Relaxed crystal structures

Ca2CrVO6 (P21), relaxed in r2SCAN+U:
{"group": "P2_1", "cell": {"a": 5.487, "b": 5.439, "c": 7.389, "beta": 90.44}, "sites": [["Ca", "2a", 0.202, 0, 0.271], ["Ca", "2a", 0.2908, 0.9918, 0.7212], ["Cr", "2a", 0.25, 0.4858, 0.4997], ["V", "2a", 0.2641, 0.5444, 0.9912], ["O", "2a", 0.0345, 0.77, 0.5334], ["O", "2a", 0.0664, 0.7845, 0.9569], ["O", "2a", 0.2279, 0.4084, 0.7687], ["O", "2a", 0.2653, 0.5511, 0.2344], ["O", "2a", 0.4596, 0.1834, 0.0433], ["O", "2a", 0.4657, 0.2008, 0.4654]]}

Ca2CrVO6 (Ima2), relaxed in r2SCAN+U:
{"group": "Ima2", "cell": {"a": 14.747, "b": 5.488, "c": 5.511}, "sites": [["Ca", "8c", 0.1099, 0.4901, 0], ["Cr", "4a", 0, 0, -0.0228], ["V", "4b", 0.25, -0.0108, 0.0335], ["O", "8c", 0.9917, 0.2471, 0.2284], ["O", "8c", 0.1339, 0.0341, -0.0496], ["O", "4b", 0.25, 0.6992, 0.1439], ["O", "4b", 0.25, 0.1482, 0.2969]]}

Ca2CrVO6 (P21/c), relaxed in r2SCAN+U:
{"group": "P2_1/c", "cell": {"a": 5.29, "b": 5.354, "c": 9.18, "beta": 125.14}, "sites": [["Ca", "4e", 0.2569, 0.0397, 0.7495], ["Cr", "2a", 0, 0, 0], ["V", "2d", 0.5, 0, 0.5], ["O", "4e", 0.1872, 0.014, 0.2559], ["O", "4e", 0.2522, 0.7058, 0.0352], ["O", "4e", 0.332, 0.2174, 0.0364]]}

NaCaCr2O6 (Pc), relaxed in r2SCAN+U:
{"group": "Pc", "cell": {"a": 7.049, "b": 5.654, "c": 5.656, "beta": 89.54}, "sites": [["Ca", "2a", 0.24, 0.7643, 0.025], ["Na", "2a", 0.8196, 0.7562, 0.9969], ["Cr", "2a", 0.0413, 0.25, 0.0394], ["Cr", "2a", 0.5442, 0.279, -0.0423], ["O", "2a", 0.3297, 0.8015, 0.5719], ["O", "2a", 0.7601, 0.7476, 0.5767], ["O", "2a", 0.067, 0.5034, 0.2894], ["O", "2a", 1.0435, 0.0044, 0.7897], ["O", "2a", 0.5189, 0.4477, 0.3798], ["O", "2a", 0.5562, 0.1364, 0.7109]]}
